Relaxed structures from a DFT study of an N vacancy near the interface of Si2N2O on Si(001)

They can include metastable forms and reference structures, such as a clean host or a free molecule. Learned potentials proposed many of the starting structures, and made any amorphous part.

A reaction's end (H9N49O25Si161, charge +2), relaxed in r2SCAN:
244
Lattice="11.5491 0 0 0 11.5491 0 -0.0578 0.2343 28.0609" pbc="T T T"
O 7.35 7.461 0.115
N 11.324 0.228 0.177
N 3.499 3.351 0.375
Si 9.49 3.902 0.726
Si 6.53 11.487 0.662
Si 5.881 7.644 0.847
Si 1.379 0.351 0.888
Si 5.1 3.708 0.928
Si 1.395 7.8 0.893
Si 9.702 0.098 0.989
Si 10.497 7.811 0.985
Si 2.078 4.039 1.159
Si 5.812 1.812 2.12
Si 9.637 5.872 2.082
Si 5.962 9.648 2.106
Si 1.911 9.825 2.055
Si 5.592 5.724 2.189
Si 9.53 2.063 2.271
Si 9.77 9.668 2.257
Si 1.686 2.097 2.43
Si 1.943 6.007 2.366
Si 7.657 5.819 3.44
Si 3.911 9.763 3.387
Si 3.818 1.911 3.5
Si 7.628 1.981 3.599
Si 11.491 5.786 3.594
Si 7.794 9.618 3.565
Si 0.106 9.754 3.621
Si 3.842 5.931 3.697
Si 11.372 2.038 3.752
Si 3.853 0.042 4.906
Si 3.851 3.884 4.887
Si 7.683 3.942 4.902
Si 7.703 7.701 4.917
Si 0.006 7.767 4.926
Si 3.887 7.897 4.929
Si 7.714 11.572 4.923
Si 11.533 0.075 5.029
Si 11.502 3.957 5.054
Si 1.95 0.066 6.307
Si 5.781 0.057 6.272
Si 1.949 3.889 6.284
Si 5.767 3.933 6.263
Si 9.563 3.929 6.332
Si 9.625 7.749 6.298
Si 1.946 7.782 6.279
Si 5.794 7.8 6.306
Si 9.597 11.591 6.341
Si 5.79 2.004 7.625
Si 1.968 5.827 7.626
Si 1.951 1.988 7.664
Si 9.612 1.991 7.669
Si 5.771 5.841 7.653
Si 9.623 5.837 7.687
Si 1.93 9.691 7.666
Si 5.794 9.716 7.677
Si 9.607 9.67 7.691
Si 0.01 1.991 8.999
Si 3.88 2.013 9.003
Si 7.694 1.998 9.02
Si 0.039 5.787 8.988
Si 3.858 5.808 9.025
Si 7.696 5.819 9.034
Si 0.01 9.683 9.024
Si 3.861 9.706 9.027
Si 7.693 9.713 9.062
Si 0.044 7.715 10.322
Si 3.865 7.749 10.343
Si 3.873 0.111 10.37
Si 7.71 0.108 10.413
Si 0.034 3.885 10.398
Si 3.855 3.892 10.423
Si 7.712 3.889 10.42
Si 7.707 7.755 10.363
Si 0.02 11.632 10.365
Si 1.95 0.152 11.722
Si 1.949 7.744 11.699
Si 5.778 7.69 11.701
Si 9.67 7.731 11.659
Si 9.662 11.646 11.742
Si 5.773 0.114 11.768
Si 1.931 3.88 11.817
Si 5.782 3.861 11.788
Si 9.666 3.869 11.773
Si 9.613 5.842 13.047
Si 5.789 9.649 12.958
Si 1.948 9.732 12.951
Si 9.717 9.663 12.983
Si 5.784 5.787 13.114
Si 1.95 5.85 13.111
Si 5.778 1.99 13.247
Si 9.723 1.963 13.201
Si 1.933 1.977 13.262
Si 7.747 9.527 14.22
Si 3.851 9.636 14.276
Si -0.029 5.98 14.391
Si 0.093 9.868 14.358
Si 7.789 1.915 14.533
Si 3.875 5.752 14.508
Si 7.72 5.75 14.458
Si 0.04 2.016 14.737
Si 3.842 1.966 14.692
Si 7.797 11.355 15.612
Si 7.64 7.716 15.723
Si 3.819 7.765 15.682
Si 0 7.986 15.661
Si 3.992 11.384 15.804
Si 7.839 3.87 15.891
Si 0.003 4.179 15.851
Si 3.796 3.961 16.1
Si 0.105 11.519 16.09
Si 9.586 8.211 16.919
Si 5.973 10.637 16.887
Si 5.683 8.128 17.042
Si 1.891 7.818 17.059
Si 5.901 3.624 17.195
Si 9.489 11.121 17.238
Si 9.728 4.402 17.327
Si 2.213 11.015 17.314
Si 1.765 4.666 17.364
N 1.691 6.316 18.03
N 2.001 9.351 17.95
O 9.327 0.994 18.079
N 9.121 9.576 18.053
N 6.097 2.131 18.192
H 10.041 3.334 18.3
O 5.318 7.215 18.391
Si 9.754 6.558 18.471
O 1.343 3.677 18.596
N 6.272 4.634 18.606
Si 6.169 0.451 18.725
H 0.629 1.263 18.922
N 8.237 7.146 19.069
Si 3.245 0.256 19.406
Si 5.455 5.92 19.389
Si 8.826 1.471 19.543
Si 6.558 3.192 19.484
Si 8.283 8.838 19.476
Si 1.358 2.365 19.556
Si 1.617 9.423 19.63
N 4.844 11.224 19.599
N 3.058 1.977 19.718
Si 1.105 6.56 19.698
N 10.994 6.994 19.655
N 7.492 0.454 19.892
N 4.035 5.082 19.904
H 7.856 6.656 19.874
O 6.793 9.374 19.903
O 0.026 9.588 19.915
N 8.143 3.007 20.018
N 2.085 7.917 20.328
N 2.35 10.738 20.449
Si 3.928 3.299 20.486
O 10.069 1.259 20.552
O 5.496 2.926 20.7
Si 10.814 8.375 20.704
Si 5.493 10.008 20.732
N 1.331 5.375 20.846
O 6.199 6.428 20.805
N 9.204 8.782 20.938
N 0.647 2.654 21.111
Si 3.021 5.44 21.222
N 4.709 8.582 21.4
Si 7.465 0.305 21.612
Si 10.703 2.187 21.735
Si 8.261 3.258 21.743
N 3.013 3.816 21.807
Si 3.062 8.123 21.777
O 9.846 3.578 21.935
Si 1.297 4.007 21.882
N 6.005 11.095 21.993
H 7.388 4.354 22.147
Si 5.885 7.432 22.083
O 11.497 8.211 22.171
Si 2.353 10.849 22.152
N 8.7 10.966 22.356
N 7.959 1.738 22.532
N 3.088 6.57 22.49
Si 8.666 9.281 22.487
O 3.578 0.219 22.58
N 7.152 8.451 22.724
O 1.027 11.485 22.787
N 2.542 9.318 22.872
Si 5.073 0.319 23.177
N 10.682 1.459 23.305
Si 9.082 0.702 23.448
N 5.151 2.024 23.367
H 6.045 2.491 23.439
N 0.825 4.346 23.526
N 5.383 6.385 23.465
H 6.758 8.78 23.608
Si 11.092 8.089 23.741
Si 0.78 1.096 23.897
O 7.946 6.042 23.861
N 9.715 9.123 23.925
N 2.179 2.128 23.973
Si 3.779 5.973 23.987
N 10.528 6.519 23.97
Si 3.872 2.606 24.283
N 3.503 4.309 24.407
Si 11.324 5.157 24.52
Si 6.525 5.959 24.61
Si 2.211 9.396 24.551
Si 1.907 3.675 24.684
Si 9.198 5.943 24.832
N 0.907 8.247 24.801
N 5.32 11.362 24.787
H 1.835 10.739 24.881
N 8.477 11.543 24.936
N 9.885 4.367 25.057
H 5.173 10.408 25.091
O 6.548 4.461 25.234
Si 9.187 10.02 25.297
N 3.199 6.767 25.416
O 0.568 0.701 25.465
O 3.493 9.284 25.623
O 6.422 7.102 25.777
Si 1.509 7.039 25.885
N 4.119 2.096 25.969
N 0.608 5.632 25.986
Si 5.391 0.969 26.051
O 8.065 9.181 26.135
N 6.847 1.944 26.15
N 9.78 1.726 26.335
O 8.896 6.671 26.256
O 10.398 10.484 26.296
Si 8.241 0.973 26.38
N 1.634 3.302 26.351
Si 10.967 0.468 26.544
Si 9.762 3.422 26.463
Si 6.87 3.613 26.602
Si 7.684 7.691 26.611
Si 3.573 7.976 26.603
Si 2.94 2.466 27.143
Si 0.781 4.46 27.292
N 8.364 3.864 27.383
N 2.014 7.766 27.375
O 5.442 11.648 27.447
O 5.783 4.23 27.59
H 10.025 8.178 27.637
N 10.79 3.947 27.728
O 4.728 8.074 27.701
O 2.396 1.049 27.791
N 8.134 0.288 28.029

A reaction's end (H9N49O25Si161, charge +2), relaxed in r2SCAN:
244
Lattice="11.5491 0 0 0 11.5491 0 -0.0578 0.2343 28.0609" pbc="T T T"
O 7.357 7.459 0.116
N 11.326 0.226 0.179
N 3.501 3.346 0.368
Si 9.493 3.9 0.726
Si 6.532 11.481 0.67
Si 1.383 0.345 0.896
Si 5.104 3.704 0.925
Si 5.888 7.639 0.859
Si 1.388 7.792 0.901
Si 9.702 0.094 0.997
Si 10.493 7.807 0.987
Si 2.079 4.033 1.156
Si 5.814 1.81 2.113
Si 9.634 5.869 2.08
Si 5.965 9.644 2.107
Si 1.91 9.819 2.053
Si 5.589 5.717 2.188
Si 9.53 2.061 2.268
Si 9.768 9.665 2.259
Si 1.682 2.094 2.428
Si 1.938 5.999 2.365
Si 7.654 5.817 3.442
Si 3.909 9.76 3.387
Si 3.817 1.915 3.497
Si 7.626 1.983 3.598
Si 11.487 5.783 3.596
Si 7.795 9.616 3.57
Si 0.104 9.751 3.622
Si 3.837 5.93 3.697
Si 11.369 2.041 3.753
Si 3.847 0.043 4.899
Si 3.848 3.885 4.884
Si 7.68 3.94 4.9
Si 7.698 7.7 4.917
Si 0.001 7.765 4.925
Si 3.882 7.895 4.928
Si 7.711 11.575 4.919
Si 11.528 0.074 5.024
Si 11.495 3.956 5.055
Si 1.943 0.069 6.304
Si 5.774 0.059 6.267
Si 1.943 3.894 6.283
Si 5.762 3.938 6.261
Si 9.556 3.935 6.336
Si 1.94 7.784 6.28
Si 5.789 7.802 6.307
Si 9.62 7.75 6.3
Si 9.593 11.594 6.339
Si 5.784 2.006 7.618
Si 1.962 5.829 7.627
Si 1.945 1.992 7.66
Si 9.606 1.994 7.668
Si 5.766 5.844 7.654
Si 9.614 5.841 7.694
Si 1.922 9.694 7.664
Si 5.786 9.72 7.674
Si 9.6 9.673 7.689
Si 0.004 1.996 8.998
Si 3.872 2.019 8.999
Si 7.684 2.005 9.016
Si 0.032 5.795 8.993
Si 3.851 5.815 9.025
Si 7.685 5.831 9.043
Si 0.002 9.688 9.024
Si 3.853 9.711 9.026
Si 7.684 9.721 9.06
Si 0.034 7.723 10.328
Si 3.857 7.754 10.343
Si 0.013 0.089 10.365
Si 3.866 0.119 10.368
Si 7.7 0.116 10.411
Si 0.028 3.889 10.401
Si 3.85 3.896 10.422
Si 7.705 3.893 10.419
Si 7.693 7.772 10.372
Si 9.65 0.107 11.737
Si 1.942 0.159 11.723
Si 5.76 7.707 11.712
Si 9.656 7.744 11.665
Si 1.943 7.752 11.701
Si 5.761 0.126 11.767
Si 1.927 3.889 11.816
Si 5.775 3.871 11.787
Si 9.655 3.878 11.774
Si 1.939 9.739 12.955
Si 5.771 9.671 12.973
Si 9.7 9.68 12.987
Si 5.781 5.795 13.116
Si 1.946 5.858 13.114
Si 9.605 5.85 13.051
Si 5.775 2 13.248
Si 9.714 1.968 13.2
Si 1.927 1.984 13.263
Si 7.725 9.537 14.225
Si 3.827 9.659 14.302
Si 11.513 5.991 14.385
Si 0.08 9.876 14.35
Si 7.781 1.923 14.535
Si 3.875 5.764 14.503
Si 7.713 5.755 14.464
Si 0.029 2.034 14.727
Si 3.837 1.991 14.69
Si 7.778 11.363 15.621
Si 7.643 7.723 15.727
Si 3.828 7.773 15.688
Si 0.003 7.996 15.66
Si 0.004 4.193 15.848
Si 3.988 11.423 15.825
Si 7.838 3.872 15.9
Si 3.803 3.979 16.102
Si 0.067 11.536 16.075
Si 9.588 8.21 16.917
Si 5.953 10.636 16.905
Si 1.895 7.822 17.034
Si 5.689 8.133 17.046
Si 5.901 3.63 17.2
Si 9.473 11.118 17.231
Si 9.735 4.396 17.326
Si 1.775 4.668 17.339
Si 2.154 11.07 17.315
N 2.009 9.38 17.946
N 1.705 6.322 18.025
O 9.323 0.992 18.072
N 9.128 9.575 18.065
N 6.085 2.132 18.216
H 10.066 3.331 18.301
O 5.328 7.229 18.406
Si 9.761 6.552 18.461
O 1.363 3.691 18.593
N 6.282 4.641 18.614
Si 6.155 0.45 18.74
N 8.252 7.14 19.082
Si 3.267 0.342 19.341
Si 5.476 5.933 19.396
Si 8.83 1.464 19.534
Si 1.38 2.299 19.451
Si 6.576 3.201 19.489
Si 8.295 8.833 19.476
Si 1.605 9.36 19.591
N 4.802 11.198 19.637
N 3.132 2.027 19.684
Si 1.116 6.536 19.68
N 11.011 6.995 19.652
N 7.486 0.454 19.895
N 4.056 5.104 19.926
H 7.886 6.651 19.894
O 6.803 9.374 19.91
O 0.037 9.579 19.933
N 8.164 3.002 20.012
N 2.119 7.919 20.332
N 2.174 10.866 20.449
H 1.276 11.378 20.375
O 10.077 1.227 20.54
Si 3.969 3.335 20.49
O 5.536 2.963 20.729
Si 10.814 8.351 20.716
N 1.34 5.367 20.843
O 6.221 6.439 20.815
Si 5.519 9.997 20.753
N 9.211 8.774 20.945
N 0.68 2.603 21.059
Si 3.024 5.434 21.236
N 4.719 8.583 21.417
Si 7.489 0.308 21.612
Si 10.731 2.168 21.705
Si 8.294 3.258 21.735
N 3.027 3.808 21.805
Si 1.31 3.966 21.848
Si 3.084 8.1 21.793
O 9.885 3.564 21.903
N 6.031 11.096 21.999
H 7.443 4.367 22.146
Si 5.904 7.426 22.099
O -0.031 8.208 22.173
Si 2.377 10.845 22.242
N 8.722 10.967 22.354
O 3.622 0.208 22.532
N 7.98 1.741 22.529
N 3.087 6.561 22.505
Si 8.679 9.281 22.494
N 7.161 8.457 22.734
O 1.035 11.486 22.799
N 2.561 9.305 22.879
Si 5.108 0.325 23.182
N 10.699 1.457 23.289
N 5.158 2.027 23.371
H 6.047 2.504 23.439
Si 9.097 0.704 23.452
N 0.826 4.314 23.496
N 5.391 6.38 23.47
H 6.778 8.771 23.628
Si 11.099 8.08 23.744
Si 0.779 1.11 23.912
O 7.953 6.043 23.861
N 9.728 9.119 23.926
N 2.192 2.116 23.968
Si 3.789 5.965 24.001
N 10.537 6.509 23.957
Si 3.88 2.603 24.298
N 3.505 4.303 24.409
Si 11.329 5.135 24.492
Si 6.535 5.951 24.616
Si 2.219 9.377 24.576
Si 1.907 3.669 24.679
Si 9.209 5.937 24.831
N 0.916 8.236 24.802
N 5.319 11.359 24.786
H 1.856 10.736 24.86
N 8.484 11.54 24.931
N 9.889 4.357 25.042
H 5.199 10.4 25.087
O 6.553 4.449 25.224
Si 9.193 10.017 25.3
N 3.21 6.767 25.418
O 0.571 0.685 25.465
O 3.494 9.278 25.64
O 6.432 7.091 25.782
Si 1.517 7.019 25.888
N 4.123 2.087 25.972
N 0.63 5.603 25.952
Si 5.398 0.963 26.061
N 6.85 1.937 26.145
O 8.067 9.172 26.123
N 9.786 1.721 26.323
N 1.635 3.281 26.342
O 8.909 6.669 26.251
O 10.405 10.478 26.293
Si 8.246 0.969 26.386
Si 9.764 3.418 26.457
Si 10.971 0.464 26.553
Si 6.873 3.606 26.602
Si 7.694 7.685 26.617
Si 3.575 7.965 26.621
Si 2.941 2.455 27.15
Si 0.787 4.445 27.285
N 8.367 3.861 27.373
N 2.013 7.745 27.377
O 5.449 11.633 27.444
O 5.781 4.228 27.58
H 10.026 8.181 27.638
N 10.791 3.951 27.716
O 4.736 8.068 27.706
O 2.397 1.036 27.788
N 8.138 0.285 28.024
